Relaxed structures from a DFT study of the coincidence interface of Mo(001) with TiN(001)

They can include metastable forms and reference structures, such as a clean host or a free molecule. Learned potentials proposed many of the starting structures, and made any amorphous part.

A slab (Mo41N36Ti36), relaxed in r2SCAN with the first 18 atoms held:
113
Lattice="6.3013 6.3013 0 -6.3013 6.3013 0 0 0 27.9718" pbc="T T F"
Ti 0.003 2.095 21.973
Ti -2.097 4.196 21.973
N 0.003 4.196 21.973
Ti 2.103 4.196 21.973
Ti -4.198 6.296 21.973
N -2.097 6.296 21.973
Ti 0.003 6.296 21.973
N 2.103 6.296 21.973
Ti 4.204 6.296 21.973
N -4.198 8.396 21.973
Ti -2.097 8.396 21.973
N 0.003 8.396 21.973
Ti 2.103 8.396 21.973
N 4.204 8.396 21.973
N -2.097 10.497 21.973
Ti 0.003 10.497 21.973
N 2.103 10.497 21.973
N 0.003 12.597 21.973
Mo 0.003 2.095 7.116
Mo -3.148 5.246 7.13
Mo -0.008 5.234 7.126
Mo -3.159 8.386 7.126
Mo 0.003 8.396 7.127
Mo 3.165 8.407 7.126
Mo 0.014 11.559 7.126
Mo 3.154 5.246 7.153
Mo -1.573 3.671 8.52
Mo 1.588 3.68 8.48
Mo -4.722 6.82 8.52
Mo -1.577 6.816 8.484
Mo 1.577 6.823 8.512
Mo 4.719 6.811 8.48
Mo -1.571 9.97 8.512
Mo 1.583 9.977 8.484
Mo 0.003 2.095 10.092
Mo -3.148 5.246 10.142
Mo -0.024 5.249 10.141
Mo -3.145 8.369 10.141
Mo 0.003 8.396 10.083
Mo 3.151 8.424 10.141
Mo 0.03 11.544 10.141
Mo 3.154 5.246 10.18
Mo 1.456 3.548 11.545
Mo 4.851 6.944 11.545
Mo -1.584 6.809 11.608
Mo 1.59 9.984 11.608
Mo -1.583 3.682 11.779
Mo 1.653 6.746 11.752
Mo -4.712 6.81 11.779
Mo -1.647 10.047 11.752
Mo 0.003 8.396 12.89
Mo 0.003 2.095 13.328
Mo -3.148 5.246 13.267
Mo -0.081 5.553 13.376
Mo -2.84 8.312 13.376
Mo 2.846 8.481 13.376
Mo 0.087 11.239 13.376
Mo 2.233 4.325 13.773
Mo 4.075 6.167 13.773
Ti 0.003 8.396 15.52
N 0.003 2.095 15.591
Ti -2.095 6.299 15.647
N -0.022 6.262 15.57
N -2.131 8.372 15.57
N 2.137 8.421 15.57
N 0.028 10.531 15.57
Ti 2.101 10.494 15.647
Ti -2.059 2.144 15.713
N -2.105 4.204 15.726
Ti -0.046 4.158 15.713
Ti -6.249 6.334 15.713
N -4.19 6.288 15.726
Ti 2.033 6.367 15.676
Ti -4.236 8.347 15.713
Ti -2.026 10.426 15.676
N 2.097 4.189 15.766
N 4.211 6.303 15.766
N 0.003 8.396 17.707
Ti 0.003 2.095 17.805
Ti -2.113 4.211 17.818
N -0.001 4.205 17.781
Ti 2.108 4.2 17.774
Ti -4.183 6.281 17.818
N -2.096 6.297 17.755
Ti -0.002 6.305 17.764
N 2.097 6.303 17.759
Ti 4.199 6.291 17.774
N -4.188 8.392 17.781
Ti -2.089 8.391 17.764
Ti 2.095 8.402 17.764
N 4.194 8.401 17.781
N -2.091 10.49 17.759
Ti 0.008 10.488 17.764
N 2.102 10.496 17.755
N 0.007 12.588 17.781
N 0.003 2.095 19.941
Ti 0.004 4.197 19.894
N 2.105 4.197 19.94
Ti -2.091 6.303 19.889
N 0.004 6.298 19.926
Ti 2.098 6.302 19.884
N 4.202 6.294 19.94
Ti -4.196 8.397 19.894
N -2.096 8.397 19.926
Ti 0.003 8.396 19.894
N 2.102 8.396 19.926
Ti 4.202 8.396 19.894
Ti -2.092 10.491 19.884
N 0.002 10.495 19.926
Ti 2.097 10.49 19.889
Ti 0.002 12.596 19.894
N -2.1 4.198 19.953
N -4.195 6.293 19.953

A slab (Mo39N36Ti36), relaxed in r2SCAN with the first 18 atoms held:
111
Lattice="6.3013 6.3013 0 -6.3013 6.3013 0 0 0 27.9718" pbc="T T F"
Ti 0 2.099 21.973
Ti -2.101 4.199 21.973
N 0 4.199 21.973
Ti 2.1 4.199 21.973
Ti -4.201 6.3 21.973
N -2.101 6.3 21.973
Ti 0 6.3 21.973
N 2.1 6.3 21.973
Ti 4.2 6.3 21.973
N -4.201 8.4 21.973
Ti -2.101 8.4 21.973
N 0 8.4 21.973
Ti 2.1 8.4 21.973
N 4.2 8.4 21.973
N -2.101 10.501 21.973
Ti 0 10.501 21.973
N 2.1 10.501 21.973
N 0 12.601 21.973
Mo 0.397 2.268 7.396
Mo 0.038 5.032 7.388
Mo -2.778 5.431 7.402
Mo 3.527 5.411 7.4
Mo -3.17 8.243 7.39
Mo 3.209 8.212 7.385
Mo 0.36 8.59 7.378
Mo -0.002 11.416 7.389
Mo -1.37 6.837 8.82
Mo 1.759 6.816 8.796
Mo -1.392 9.973 8.834
Mo 1.792 9.998 8.788
Mo -1.387 3.668 8.862
Mo 1.787 3.688 8.89
Mo -4.537 6.818 8.883
Mo 4.938 6.841 8.875
Mo 0.212 2.106 10.423
Mo 0.187 5.24 10.425
Mo 3.361 5.26 10.45
Mo -2.965 8.396 10.424
Mo 0.175 8.401 10.395
Mo 3.341 8.401 10.42
Mo 0.187 11.551 10.422
Mo -2.942 5.258 10.45
Mo 1.743 6.854 11.932
Mo 1.744 9.957 11.926
Mo -1.358 6.839 12.01
Mo -1.365 9.967 12.032
Mo -1.366 3.656 12.052
Mo 1.789 3.701 12.075
Mo -4.506 6.805 12.077
Mo 4.937 6.852 12.068
Mo 0.227 2.114 13.488
Mo -2.863 5.067 13.546
Mo 3.436 5.432 13.544
Mo 0.256 5.528 13.518
Mo -2.802 8.384 13.497
Mo 2.881 8.401 13.517
Mo 0.253 11.266 13.513
Ti 0.017 8.4 15.535
N 0.003 2.101 15.645
N 0.022 6.275 15.579
N -2.128 8.4 15.581
N 2.128 8.402 15.571
Ti -2.048 10.445 15.649
N 0.023 10.526 15.578
Ti -0.031 0.043 15.71
Ti -2.056 2.101 15.698
N -2.137 4.249 15.67
Ti -0.034 4.157 15.71
Ti 2.08 6.318 15.663
N 4.167 6.252 15.669
Ti -2.05 6.355 15.651
Ti 2.08 10.486 15.667
Ti 2.06 2.103 15.75
N 2.093 4.183 15.792
N -4.211 6.319 15.795
Ti 0.004 6.302 17.738
N 0.006 8.401 17.673
Ti 2.104 8.4 17.724
Ti 0.003 10.499 17.74
Ti -0.009 2.1 17.793
Ti -2.127 4.227 17.785
N -0.006 4.207 17.783
Ti 2.118 4.226 17.79
Ti -4.184 6.276 17.792
N -2.093 6.307 17.769
N 2.094 6.309 17.766
Ti 4.175 6.274 17.783
N 6.295 6.295 17.781
N -4.199 8.402 17.803
Ti -2.091 8.4 17.753
N 4.192 8.401 17.763
N -2.092 10.494 17.768
N 2.094 10.493 17.767
N -0.002 2.099 19.94
N -2.104 4.2 19.934
Ti -0.005 4.205 19.896
Ti -2.095 6.303 19.898
N 0.002 6.304 19.92
Ti 2.098 6.303 19.895
N 4.198 6.299 19.934
Ti 6.296 6.295 19.895
Ti -4.198 8.401 19.899
N -2.097 8.401 19.924
Ti 0.002 8.4 19.879
N 2.097 8.401 19.921
Ti 4.196 8.4 19.885
Ti -2.096 10.498 19.897
N 0.001 10.497 19.92
Ti 2.098 10.498 19.895
N 2.099 4.2 19.952
N -4.202 6.3 19.952

A slab (Mo39N36Ti36), relaxed in r2SCAN with the first 18 atoms held:
111
Lattice="6.3013 6.3013 0 -6.3013 6.3013 0 0 0 27.9718" pbc="T T F"
Ti 0 2.099 21.973
Ti -2.101 4.199 21.973
N 0 4.199 21.973
Ti 2.1 4.199 21.973
Ti -4.201 6.3 21.973
N -2.101 6.3 21.973
Ti 0 6.3 21.973
N 2.1 6.3 21.973
Ti 4.2 6.3 21.973
N -4.201 8.4 21.973
Ti -2.101 8.4 21.973
N 0 8.4 21.973
Ti 2.1 8.4 21.973
N 4.2 8.4 21.973
N -2.101 10.501 21.973
Ti 0 10.501 21.973
N 2.1 10.501 21.973
N 0 12.601 21.973
Mo -0.161 1.685 7.396
Mo -3.323 4.86 7.402
Mo 2.997 4.856 7.4
Mo 0.197 5.173 7.385
Mo -0.183 8.025 7.378
Mo 3.377 8.346 7.387
Mo -3.007 8.386 7.389
Mo 0.166 11.554 7.39
Mo -1.589 6.592 8.787
Mo 1.592 6.625 8.794
Mo -1.564 9.776 8.835
Mo 1.571 9.754 8.82
Mo 1.568 3.446 8.876
Mo -1.561 3.469 8.861
Mo -4.711 6.619 8.883
Mo 4.721 6.596 8.89
Mo 0.001 1.87 10.423
Mo -3.151 5.025 10.45
Mo 0.008 5.042 10.419
Mo 3.148 5.023 10.449
Mo -3.142 8.197 10.421
Mo 0.007 8.21 10.395
Mo 3.169 8.197 10.425
Mo 0.012 11.348 10.424
Mo -1.549 6.64 11.925
Mo 1.554 6.642 11.927
Mo -1.559 9.749 12.033
Mo 1.569 9.743 12.01
Mo -1.548 3.449 12.051
Mo 1.556 3.447 12.069
Mo -4.698 6.589 12.078
Mo 4.706 6.596 12.075
Mo -0.007 1.858 13.488
Mo -2.957 4.944 13.547
Mo 2.973 4.952 13.544
Mo 0.008 5.511 13.518
Mo -2.862 8.132 13.512
Mo 2.876 8.127 13.519
Mo 0.025 11.19 13.496
Ti 0.001 8.379 15.533
N -0.001 2.092 15.644
N 0.001 6.267 15.571
N -2.124 8.372 15.579
N 2.126 8.373 15.58
Ti -2.043 10.443 15.649
N 0.002 10.523 15.582
Ti -0.005 0.034 15.749
Ti -2.058 2.132 15.708
Ti 2.057 2.127 15.709
N -2.149 4.231 15.67
Ti -0.001 4.151 15.698
N 2.15 4.229 15.668
Ti -2.085 6.315 15.666
Ti 2.084 6.315 15.664
Ti 2.046 10.446 15.65
N -4.22 6.307 15.797
N 4.219 6.303 15.791
Ti 0.001 6.294 17.724
Ti -2.098 8.393 17.74
N 0 8.391 17.673
Ti 2.099 8.393 17.738
Ti -0.001 2.104 17.793
Ti -2.128 4.222 17.784
N 0 4.205 17.762
Ti 2.128 4.222 17.782
Ti -4.177 6.28 17.79
N -2.092 6.303 17.767
N 2.092 6.303 17.766
Ti 4.175 6.28 17.789
N -4.195 8.404 17.781
N 4.194 8.403 17.782
N -2.093 10.489 17.768
Ti 0.001 10.488 17.753
N 2.094 10.49 17.769
N -0.001 12.596 17.803
N 0 2.099 19.94
N -2.101 4.201 19.934
Ti 0 4.203 19.885
N 2.101 4.201 19.935
Ti -2.098 6.301 19.895
N 0 6.302 19.921
Ti 2.097 6.301 19.895
Ti -4.196 8.404 19.895
N -2.097 8.397 19.92
Ti 0 8.397 19.879
N 2.096 8.397 19.92
Ti 4.195 8.404 19.896
Ti -2.098 10.494 19.897
N 0 10.495 19.924
Ti 2.097 10.494 19.898
Ti -0.001 12.596 19.899
N -4.201 6.299 19.953
N 4.2 6.299 19.952

A slab (Mo40N36Ti36), relaxed in r2SCAN with the first 18 atoms held:
112
Lattice="6.3013 6.3013 0 -6.3013 6.3013 0 0 0 27.9718" pbc="T T F"
N -2.095 2.095 21.973
Ti 0.006 2.095 21.973
N -4.195 4.196 21.973
Ti -2.095 4.196 21.973
N 0.006 4.196 21.973
Ti 2.106 4.196 21.973
N -6.296 6.296 21.973
Ti -4.195 6.296 21.973
N -2.095 6.296 21.973
Ti 0.006 6.296 21.973
N 2.106 6.296 21.973
Ti 4.207 6.296 21.973
N -4.195 8.397 21.973
Ti -2.095 8.397 21.973
N 0.006 8.397 21.973
Ti 2.106 8.397 21.973
N -2.095 10.497 21.973
Ti 0.006 10.497 21.973
Mo -0.151 1.181 7.211
Mo 0.227 3.974 7.218
Mo -3.268 4.295 7.232
Mo 3.021 4.353 7.211
Mo 3.352 7.151 7.222
Mo -0.093 7.469 7.232
Mo 0.229 10.274 7.204
Mo -2.952 7.153 7.254
Mo -4.677 5.756 8.627
Mo -1.554 8.878 8.627
Mo -1.547 2.6 8.65
Mo 1.633 2.569 8.662
Mo -1.527 5.729 8.681
Mo 1.602 5.748 8.65
Mo 4.775 5.728 8.665
Mo 1.637 8.866 8.689
Mo -0.001 1.036 10.249
Mo 3.166 4.203 10.249
Mo 0.049 10.453 10.187
Mo -3.09 4.127 10.266
Mo 0.039 4.163 10.256
Mo -3.102 7.303 10.337
Mo 0.074 7.291 10.266
Mo 3.199 7.304 10.286
Mo -4.804 5.617 11.633
Mo -1.416 9.006 11.633
Mo -1.492 2.626 11.799
Mo 1.576 5.693 11.799
Mo 1.648 2.554 11.9
Mo 4.754 5.749 11.894
Mo -1.568 5.77 11.94
Mo 1.644 8.859 11.918
Mo -0.027 1.348 13.43
Mo -2.846 4.079 13.434
Mo 2.853 4.229 13.43
Mo 0.123 7.048 13.434
Mo 3.275 7.227 13.412
Mo 0.044 10.459 13.39
Mo -4.031 6.421 13.82
Mo -2.219 8.233 13.82
N -0.008 2.069 15.534
N -2.118 4.169 15.539
Ti 0.009 4.192 15.521
N 2.132 4.209 15.534
N 0.033 6.32 15.539
Ti -2.072 2.117 15.649
Ti 2.085 6.274 15.649
N 0.007 10.496 15.624
Ti 2.044 2.158 15.678
Ti -2.015 6.216 15.682
N 4.175 6.327 15.657
Ti 0.052 8.444 15.745
N 2.11 8.393 15.741
Ti -2.047 10.542 15.726
Ti 2.059 10.451 15.745
Ti -0.039 12.55 15.726
N -4.198 6.284 15.801
N -2.082 8.399 15.801
Ti 0.002 2.101 17.742
Ti -2.084 4.191 17.75
N 0.009 4.193 17.665
Ti 2.101 4.199 17.742
Ti 0.011 6.286 17.75
N -0.002 0.005 17.783
N -2.089 2.098 17.76
N 2.098 2.104 17.768
N -4.186 4.189 17.796
N 4.197 4.203 17.783
Ti -4.186 6.304 17.789
N -2.085 6.287 17.773
N 2.104 6.291 17.76
Ti 4.183 6.32 17.811
Ti -2.102 8.388 17.789
N 0.013 8.388 17.796
Ti 2.131 8.372 17.816
Ti 0.003 10.5 17.806
Ti -2.087 2.1 19.89
N 0.007 2.098 19.919
Ti 2.101 2.101 19.893
Ti -4.19 4.197 19.898
N -2.091 4.194 19.921
Ti 0.007 4.195 19.879
N 2.104 4.195 19.919
Ti -6.297 6.3 19.893
N -4.194 6.298 19.943
Ti -2.088 6.289 19.893
N 0.007 6.292 19.921
Ti 2.101 6.288 19.89
N 4.204 6.299 19.945
N -2.096 8.396 19.943
Ti 0.004 8.392 19.898
Ti -2.099 10.499 19.893
N 0.006 10.497 19.941
N 2.109 8.394 19.955

A slab (Mo41N36Ti36), relaxed in r2SCAN with the first 18 atoms held:
113
Lattice="6.3013 6.3013 0 -6.3013 6.3013 0 0 0 27.9718" pbc="T T F"
N -2.093 2.099 21.973
Ti 0.007 2.099 21.973
N -4.194 4.2 21.973
Ti -2.093 4.2 21.973
N 0.007 4.2 21.973
Ti 2.108 4.2 21.973
N -6.294 6.3 21.973
Ti -4.194 6.3 21.973
N -2.093 6.3 21.973
Ti 0.007 6.3 21.973
N 2.108 6.3 21.973
Ti 4.208 6.3 21.973
N -4.194 8.401 21.973
Ti -2.093 8.401 21.973
N 0.007 8.401 21.973
Ti 2.108 8.401 21.973
N -2.093 10.501 21.973
Ti 0.007 10.501 21.973
Mo -0.19 2.297 7.083
Mo 0.144 5.114 7.099
Mo -3.338 5.445 7.082
Mo 2.979 5.429 7.113
Mo -2.983 8.241 7.08
Mo 3.295 8.264 7.099
Mo -0.208 8.616 7.072
Mo 0.167 11.392 7.08
Mo 1.582 3.693 8.506
Mo -1.567 6.822 8.512
Mo 4.715 6.826 8.506
Mo -4.747 6.854 8.537
Mo -1.602 10.01 8.542
Mo 1.586 9.975 8.512
Mo -1.597 3.704 8.552
Mo 1.561 6.847 8.554
Mo -0.016 2.123 10.094
Mo -3.168 5.275 10.134
Mo -0.034 5.269 10.142
Mo -3.156 8.386 10.124
Mo -0.018 8.426 10.073
Mo 3.139 8.442 10.142
Mo 0.022 11.564 10.124
Mo 3.133 5.275 10.175
Mo 1.446 3.571 11.548
Mo 4.837 6.962 11.548
Mo -1.59 6.836 11.623
Mo 1.572 9.998 11.623
Mo -1.597 3.704 11.793
Mo -4.722 6.828 11.778
Mo 1.637 6.771 11.792
Mo -1.661 10.069 11.763
Mo -0.039 8.447 12.903
Mo -0.01 2.117 13.338
Mo -3.187 5.293 13.254
Mo -0.083 5.549 13.38
Mo -2.878 8.329 13.357
Mo 2.86 8.491 13.38
Mo 0.08 11.286 13.357
Mo 2.222 4.34 13.775
Mo 4.068 6.186 13.775
Ti 0.014 8.395 15.544
N 0.006 2.101 15.6
Ti -4.198 4.201 15.643
Ti -2.094 6.305 15.643
N -0.02 6.265 15.565
N -2.129 8.375 15.562
N 2.143 8.428 15.565
N 0.033 10.537 15.562
Ti -2.055 2.15 15.719
N -2.097 4.204 15.741
Ti -0.044 4.162 15.719
Ti -6.247 6.339 15.713
N -4.183 6.29 15.711
Ti 2.037 6.371 15.681
Ti -4.232 8.354 15.713
Ti -2.019 10.428 15.665
N 2.099 4.195 15.768
N 4.213 6.309 15.768
N 0.007 8.402 17.707
N -2.102 2.103 17.785
Ti 0.008 2.099 17.811
N -4.196 4.199 17.753
Ti -2.11 4.217 17.82
N 0.003 4.209 17.785
Ti 2.114 4.204 17.776
N -6.29 6.291 17.781
Ti -4.178 6.285 17.815
N -2.092 6.303 17.753
Ti 0.001 6.308 17.765
N 2.102 6.307 17.761
Ti 4.204 6.294 17.776
N -4.184 8.397 17.781
Ti -2.086 8.396 17.764
Ti 2.1 8.407 17.765
N -2.086 10.494 17.755
Ti 0.012 10.494 17.764
Ti -2.095 2.098 19.895
N 0.008 2.099 19.941
Ti 0.009 4.202 19.895
N 2.11 4.201 19.94
Ti -6.295 6.299 19.893
Ti -2.087 6.307 19.889
N 0.008 6.302 19.926
Ti 2.103 6.305 19.885
N 4.207 6.298 19.94
Ti -4.192 8.402 19.893
N -2.091 8.402 19.926
Ti 0.007 8.401 19.891
N 2.106 8.401 19.926
Ti -2.087 10.495 19.885
N 0.007 10.499 19.926
Ti 2.101 10.495 19.889
N -2.096 4.203 19.955
N -4.191 6.298 19.952

A slab (Mo43N36Ti36), relaxed in r2SCAN with the first 18 atoms held:
115
Lattice="6.3013 6.3013 0 -6.3013 6.3013 0 0 0 27.9718" pbc="T T F"
Ti 0.003 2.096 21.973
Ti -2.098 4.196 21.973
N 0.003 4.196 21.973
Ti 2.103 4.196 21.973
Ti -4.198 6.297 21.973
N -2.098 6.297 21.973
Ti 0.003 6.297 21.973
N 2.103 6.297 21.973
Ti 4.204 6.297 21.973
N -4.198 8.397 21.973
Ti -2.098 8.397 21.973
N 0.003 8.397 21.973
Ti 2.103 8.397 21.973
N 4.204 8.397 21.973
N -2.098 10.498 21.973
Ti 0.003 10.498 21.973
N 2.103 10.498 21.973
N 0.003 12.598 21.973
Mo 0.243 0.805 6.626
Mo 0.68 3.519 6.647
Mo 3.394 3.957 6.626
Mo -2.538 6.737 6.714
Mo 3.761 6.74 6.856
Mo -2.773 3.563 6.962
Mo 0.636 6.972 6.962
Mo 0.902 9.599 6.995
Mo -0.99 5.189 7.945
Mo -4.16 8.359 7.98
Mo -0.965 11.466 7.956
Mo -1.122 2.086 8.239
Mo -4.135 5.254 8.191
Mo 2.113 5.321 8.239
Mo -1.055 8.334 8.191
Mo 2.132 8.369 8.821
Mo 0.644 3.555 9.604
Mo -5.702 6.88 9.565
Mo -2.678 6.877 9.641
Mo -2.681 9.901 9.565
Mo 4.161 6.34 10.047
Mo 0.234 10.267 10.004
Mo -2.227 4.079 10.056
Mo 0.121 6.427 10.056
Mo -1.213 2.085 11.235
Mo -4.202 5.095 11.246
Mo 2.114 5.412 11.235
Mo -0.896 8.401 11.246
Mo 2.123 8.377 11.3
Mo -4.193 8.393 11.46
Mo -0.038 4.237 12.134
Mo -2.023 6.222 12.21
Mo -2.032 10.543 12.16
Mo -0.042 12.533 12.16
Mo -2.379 3.926 13.487
Mo 0.274 6.578 13.487
Mo 3.924 6.577 13.486
Mo 0.278 10.223 13.486
Mo 0.066 2.103 13.697
Mo 2.097 4.134 13.697
Mo -4.21 6.365 13.702
Mo -2.166 8.409 13.702
Mo 2.104 8.397 13.749
Ti -0.017 4.216 15.536
Ti -2.086 6.285 15.533
Ti -2.084 10.516 15.532
Ti -0.015 12.584 15.532
N -2.105 4.192 15.614
N 0.007 6.305 15.614
N 4.197 6.304 15.612
N 0.008 10.493 15.613
Ti -2.069 2.096 15.682
Ti 2.099 2.1 15.717
Ti -4.198 4.228 15.679
Ti 2.103 6.268 15.682
Ti -0.029 8.397 15.679
N -0.002 2.099 15.763
N 2.101 4.201 15.763
N -4.201 6.297 15.764
N -2.098 8.401 15.764
N 2.101 8.399 15.786
N -0.003 4.202 17.746
N -2.095 6.295 17.746
N -2.095 10.503 17.746
N -0.003 12.596 17.746
N -2.097 2.097 17.776
Ti -0.001 2.098 17.779
N -4.2 4.2 17.775
Ti -2.091 4.207 17.774
Ti 2.102 4.201 17.779
Ti -4.2 6.296 17.779
Ti -0.008 6.29 17.774
N 2.102 6.297 17.776
Ti 4.212 6.289 17.774
N -4.2 8.399 17.803
Ti -2.097 8.399 17.779
N 0 8.399 17.775
Ti 2.102 8.399 17.814
Ti -0.007 10.508 17.776
Ti -2.097 2.097 19.893
N 0.001 2.097 19.935
Ti -4.199 4.199 19.894
N -2.097 4.199 19.925
Ti 0.002 4.197 19.907
N 2.103 4.198 19.935
Ti -6.299 6.298 19.907
N -4.199 6.297 19.936
Ti -2.098 6.298 19.907
N 0.001 6.296 19.925
Ti 2.102 6.296 19.893
N 4.205 6.296 19.925
Ti -4.199 8.398 19.899
N -2.098 8.398 19.936
Ti 0 8.398 19.894
N 2.103 8.398 19.947
Ti -2.099 10.498 19.907
N 0.001 10.5 19.925

A slab (Mo39N36Ti36), relaxed in r2SCAN with the first 18 atoms held:
111
Lattice="6.3013 6.3013 0 -6.3013 6.3013 0 0 0 27.9718" pbc="T T F"
Ti 0 2.099 21.973
Ti -2.101 4.199 21.973
N 0 4.199 21.973
Ti 2.1 4.199 21.973
Ti -4.201 6.3 21.973
N -2.101 6.3 21.973
Ti 0 6.3 21.973
N 2.1 6.3 21.973
Ti 4.2 6.3 21.973
N -4.201 8.4 21.973
Ti -2.101 8.4 21.973
N 0 8.4 21.973
Ti 2.1 8.4 21.973
N 4.2 8.4 21.973
N -2.101 10.501 21.973
Ti 0 10.501 21.973
N 2.1 10.501 21.973
N 0 12.601 21.973
Mo 0.419 1.966 7.395
Mo -2.752 5.122 7.399
Mo 3.545 5.101 7.401
Mo 0.019 5.419 7.388
Mo 0.38 8.242 7.377
Mo -3.15 8.591 7.389
Mo 3.23 8.621 7.384
Mo 0.057 11.801 7.387
Mo 1.812 6.836 8.788
Mo -1.372 6.86 8.835
Mo -1.35 9.996 8.819
Mo 1.78 10.017 8.793
Mo -1.343 3.691 8.874
Mo 1.785 3.715 8.883
Mo -4.494 6.845 8.89
Mo 4.934 6.864 8.86
Mo 0.232 2.123 10.423
Mo -2.921 5.271 10.449
Mo 0.207 5.281 10.42
Mo 3.379 5.274 10.449
Mo -2.945 8.436 10.423
Mo 0.194 8.43 10.393
Mo 3.361 8.431 10.419
Mo 0.207 11.593 10.424
Mo 1.762 6.873 11.928
Mo 1.76 9.975 11.925
Mo -1.348 6.862 12.034
Mo -1.34 9.991 12.008
Mo -1.347 3.678 12.068
Mo 1.815 3.725 12.076
Mo -4.496 6.828 12.075
Mo 4.954 6.875 12.051
Mo 0.242 2.113 13.488
Mo -2.859 5.092 13.543
Mo 3.464 5.463 13.546
Mo 0.268 5.551 13.511
Mo -2.788 8.447 13.497
Mo 2.892 8.429 13.517
Mo 0.274 11.289 13.519
Ti 0.022 8.408 15.537
N 0.008 2.104 15.644
N 0.029 6.282 15.579
N -2.122 8.409 15.582
N 2.134 8.407 15.57
Ti -2.046 10.453 15.65
N 0.028 10.532 15.579
Ti -0.029 0.047 15.709
Ti -2.05 2.099 15.698
Ti 2.066 2.099 15.75
Ti -0.026 4.162 15.709
N -2.129 4.254 15.668
Ti 2.085 6.321 15.665
N 4.17 6.257 15.67
Ti -2.041 6.364 15.65
Ti 2.087 10.489 15.664
N 2.093 4.185 15.799
N -4.202 6.322 15.788
Ti 0.007 6.306 17.74
N 0.01 8.405 17.673
Ti 2.108 8.405 17.724
Ti 0.008 10.503 17.737
Ti -0.005 2.102 17.793
Ti -2.123 4.23 17.782
N -0.003 4.209 17.781
Ti 2.121 4.227 17.792
Ti -4.18 6.277 17.79
N -2.089 6.311 17.768
N 2.098 6.312 17.767
Ti 4.178 6.276 17.784
N -4.195 8.403 17.803
Ti -2.087 8.406 17.753
N 4.196 8.403 17.762
N -2.089 10.498 17.768
N 2.098 10.496 17.766
N -0.002 12.598 17.782
N 0 2.1 19.94
N -2.102 4.202 19.934
Ti -0.004 4.206 19.895
Ti -2.094 6.304 19.897
N 0.003 6.305 19.921
Ti 2.099 6.305 19.895
N 4.199 6.301 19.934
Ti -4.196 8.401 19.899
N -2.095 8.402 19.924
Ti 0.003 8.402 19.878
N 2.098 8.402 19.921
Ti 4.197 8.402 19.885
Ti -2.094 10.499 19.898
N 0.003 10.498 19.92
Ti 2.1 10.499 19.895
Ti -0.003 12.597 19.896
N 2.101 4.201 19.953
N -4.2 6.301 19.951

A slab (Mo39N36Ti36), relaxed in r2SCAN with the first 18 atoms held:
111
Lattice="6.3013 6.3013 0 -6.3013 6.3013 0 0 0 27.9718" pbc="T T F"
Ti 0 2.099 21.973
Ti -2.101 4.199 21.973
N 0 4.199 21.973
Ti 2.1 4.199 21.973
Ti -4.201 6.3 21.973
N -2.101 6.3 21.973
Ti 0 6.3 21.973
N 2.1 6.3 21.973
Ti 4.2 6.3 21.973
N -4.201 8.4 21.973
Ti -2.101 8.4 21.973
N 0 8.4 21.973
Ti 2.1 8.4 21.973
N 4.2 8.4 21.973
N -2.101 10.501 21.973
Ti 0 10.501 21.973
N 2.1 10.501 21.973
N 0 12.601 21.973
Mo -0.42 2.254 7.395
Mo -0.059 5.018 7.387
Mo -3.55 5.397 7.399
Mo 2.756 5.417 7.401
Mo -3.233 8.198 7.384
Mo 3.149 8.228 7.389
Mo -0.38 8.578 7.377
Mo -0.019 11.402 7.388
Mo -1.781 6.803 8.793
Mo 1.349 6.823 8.819
Mo -1.813 9.984 8.787
Mo 1.371 9.959 8.835
Mo -1.809 3.674 8.89
Mo 1.366 3.654 8.86
Mo -4.959 6.827 8.875
Mo 4.515 6.804 8.883
Mo -0.234 2.093 10.423
Mo -3.382 5.246 10.449
Mo -0.209 5.226 10.424
Mo 2.921 5.244 10.449
Mo -3.363 8.387 10.419
Mo -0.195 8.388 10.394
Mo 2.943 8.383 10.423
Mo -0.208 11.537 10.421
Mo -1.763 6.842 11.925
Mo -1.764 9.944 11.924
Mo 1.337 6.826 12.01
Mo 1.344 9.954 12.033
Mo 1.346 3.641 12.051
Mo -1.809 3.689 12.075
Mo -4.957 6.839 12.068
Mo 4.485 6.791 12.077
Mo -0.245 2.101 13.488
Mo 2.839 5.05 13.546
Mo -3.45 5.424 13.543
Mo -0.278 5.521 13.519
Mo -2.891 8.388 13.517
Mo 2.786 8.37 13.496
Mo -0.272 11.259 13.512
Ti -0.023 8.397 15.533
N -0.009 2.098 15.643
N -0.029 6.273 15.58
Ti 2.045 6.352 15.65
N -2.134 8.398 15.571
N 2.122 8.396 15.582
Ti 2.041 10.442 15.649
N -0.03 10.523 15.579
Ti 0.027 0.04 15.709
Ti -2.066 2.102 15.749
Ti 2.05 2.099 15.697
Ti 0.031 4.155 15.707
N 2.131 4.246 15.67
N -4.173 6.249 15.668
Ti -2.087 6.314 15.664
Ti -2.086 10.484 15.666
N -2.099 4.18 15.791
N 4.208 6.318 15.798
Ti -0.009 6.3 17.738
Ti -2.108 8.398 17.724
N -0.011 8.399 17.673
Ti -0.008 10.497 17.74
Ti 0.004 2.099 17.792
Ti -2.121 4.224 17.79
N 0.002 4.205 17.782
Ti 2.122 4.225 17.783
Ti -4.179 6.272 17.782
N -2.098 6.307 17.766
N 2.089 6.305 17.769
Ti 4.181 6.275 17.791
N -4.196 8.4 17.762
Ti 2.087 8.398 17.753
N 4.195 8.4 17.803
N -2.098 10.491 17.766
N 2.088 10.492 17.768
N 0.003 12.594 17.781
N -0.001 2.099 19.94
Ti 0.003 4.204 19.896
N 2.101 4.2 19.934
N -4.2 6.298 19.934
Ti -2.1 6.302 19.895
N -0.004 6.303 19.92
Ti 2.093 6.303 19.898
Ti -4.198 8.4 19.885
N -2.099 8.4 19.921
Ti -0.004 8.399 19.879
N 2.095 8.4 19.924
Ti 4.195 8.4 19.899
Ti -2.1 10.497 19.895
N -0.004 10.496 19.92
Ti 2.093 10.497 19.897
Ti 0.004 12.595 19.895
N -2.101 4.2 19.952
N 4.2 6.299 19.953
